Relaxed point defects in BaNiGe (Pnma)

Each is one defect in a periodic cell, named by the atoms that it adds and removes. Nearby atoms may have rearranged, and its site needn't be the most stable one. Unless it was free, the lattice is the bulk crystal's, which may come from another functional.

One interstitial S atom (Ba24Ge24Ni24S), relaxed in r2SCAN with the lattice free:
73
Lattice="12.0797 0 -0.0419 0 12.5524 0 5.9978 0 12.1245" pbc="T T T"
Ni 3.648 1.092 0.352
Ni 3.648 9.384 0.352
Ni 9.621 1.056 0.457
Ni 3.575 5.238 0.456
Ni 9.613 5.238 0.462
Ni 9.621 9.42 0.457
Ge 4.059 11.514 1.134
Ge 3.766 3.149 1.414
Ge 9.797 3.153 1.414
Ge 3.766 7.328 1.414
Ge 9.797 7.323 1.414
Ge 9.834 11.514 1.394
Ba 12.771 1.137 1.724
Ba 12.771 9.339 1.724
Ba 6.796 1.084 1.784
Ba 6.742 5.238 1.805
Ba 12.782 5.238 1.781
Ba 6.796 9.392 1.784
S 2.452 11.514 2.894
Ba 9.738 1.068 4.24
Ba 3.7 5.238 4.234
Ba 9.751 5.238 4.244
Ba 9.738 9.408 4.24
Ba 3.752 1.22 4.316
Ba 3.752 9.257 4.316
Ge 12.792 3.141 4.635
Ge 6.791 3.153 4.631
Ge 6.791 7.323 4.631
Ge 12.792 7.335 4.635
Ge 6.786 11.514 4.617
Ge 12.604 11.514 4.716
Ni 6.594 1.051 5.577
Ni 12.525 1.058 5.606
Ni 6.57 5.238 5.577
Ni 12.599 5.238 5.58
Ni 6.594 9.425 5.577
Ni 12.525 9.418 5.606
Ni 5.448 3.145 6.565
Ni 11.468 3.157 6.569
Ni 5.448 7.331 6.565
Ni 11.468 7.319 6.569
Ni 5.464 11.514 6.553
Ni 11.41 11.514 6.698
Ge 5.246 1.052 7.502
Ge 11.222 1.09 7.54
Ge 5.203 5.238 7.481
Ge 11.259 5.238 7.508
Ge 5.246 9.424 7.502
Ge 11.221 9.386 7.54
Ba 8.304 3.163 7.847
Ba 14.335 3.155 7.848
Ba 8.304 7.313 7.847
Ba 14.335 7.321 7.848
Ba 8.304 11.514 7.848
Ba 14.388 11.514 7.789
Ba 11.403 11.514 10.245
Ba 5.27 3.155 10.315
Ba 11.329 3.159 10.336
Ba 5.27 7.321 10.315
Ba 11.329 7.317 10.336
Ba 5.294 11.514 10.314
Ge 14.304 1.054 10.64
Ge 14.304 9.422 10.64
Ge 8.198 1.075 10.651
Ge 8.199 5.238 10.684
Ge 14.276 5.238 10.663
Ge 8.198 9.401 10.651
Ni 8.552 11.514 11.452
Ni 8.43 3.149 11.611
Ni 14.494 3.143 11.591
Ni 8.43 7.327 11.611
Ni 14.494 7.333 11.591
Ni 14.525 11.514 11.574
